Relaxed crystal structures

PbI2 (P63mc), relaxed in PBE:
{"group": "P6_3mc", "cell": {"a": 4.675, "c": 15.689}, "sites": [["Pb", "2b", "1/3", "2/3", 0], ["I", "2a", 0, 0, 0.1185], ["I", "2b", "1/3", "2/3", 0.3815]]}

SnS2 (P63mc), relaxed in PBE:
{"group": "P6_3mc", "cell": {"a": 3.702, "c": 14.018}, "sites": [["Sn", "2b", "1/3", "2/3", 0], ["S", "2a", 0, 0, 0.1054], ["S", "2b", "1/3", "2/3", 0.3946]]}

ZrS2 (P63mc), relaxed in PBE:
{"group": "P6_3mc", "cell": {"a": 3.686, "c": 13.757}, "sites": [["Zr", "2b", "1/3", "2/3", 0], ["S", "2a", 0, 0, 0.1053], ["S", "2b", "1/3", "2/3", 0.3947]]}

HfS2 (P63mc), relaxed in PBE:
{"group": "P6_3mc", "cell": {"a": 3.652, "c": 13.894}, "sites": [["Hf", "2b", "1/3", "2/3", 0], ["S", "2a", 0, 0, 0.1041], ["S", "2b", "1/3", "2/3", 0.3959]]}

ScSCl (P63mc), relaxed in PBE:
{"group": "P6_3mc", "cell": {"a": 3.724, "c": 13.611}, "sites": [["Sc", "2b", "1/3", "2/3", 0], ["S", "2a", 0, 0, 0.0913], ["Cl", "2b", "1/3", "2/3", 0.3833]]}

ScTeCl (P63mc), relaxed in PBE:
{"group": "P6_3mc", "cell": {"a": 3.942, "c": 14.58}, "sites": [["Sc", "2b", "1/3", "2/3", 0], ["Te", "2a", 0, 0, 0.1157], ["Cl", "2b", "1/3", "2/3", 0.4002]]}

ScSI (P63mc), relaxed in PBE:
{"group": "P6_3mc", "cell": {"a": 3.919, "c": 14.517}, "sites": [["Sc", "2b", "1/3", "2/3", 0], ["S", "2a", 0, 0, 0.0757], ["I", "2b", "1/3", "2/3", 0.3628]]}

LaHTe (P-6m2), relaxed in PBE:
{"group": "P-6m2", "cell": {"a": 4.238, "c": 4.434}, "sites": [["La", "1a", 0, 0, 0], ["H", "1c", "1/3", "2/3", 0], ["Te", "1f", "2/3", "1/3", 0.5]]}

ZrCl2 (P63/mmc), relaxed in PBE:
{"group": "P6_3/mmc", "cell": {"a": 3.413, "c": 15.11}, "sites": [["Zr", "2b", 0, 0, 0.25], ["Cl", "4f", "1/3", "2/3", 0.1367]]}

ZrPCl (P63mc), relaxed in PBE:
{"group": "P6_3mc", "cell": {"a": 3.719, "c": 14.072}, "sites": [["Zr", "2b", "1/3", "2/3", 0], ["P", "2a", 0, 0, 0.0932], ["Cl", "2b", "1/3", "2/3", 0.3777]]}

ZrOS (P63mc), relaxed in PBE:
{"group": "P6_3mc", "cell": {"a": 3.456, "c": 11.274}, "sites": [["Zr", "2b", "1/3", "2/3", 0], ["S", "2a", 0, 0, 0.1433], ["O", "2b", "1/3", "2/3", 0.4317]]}

LuTeCl (P63mc), relaxed in PBE:
{"group": "P6_3mc", "cell": {"a": 4.142, "c": 14.275}, "sites": [["Lu", "2b", "1/3", "2/3", 0], ["Te", "2a", 0, 0, 0.118], ["Cl", "2b", "1/3", "2/3", 0.3954]]}
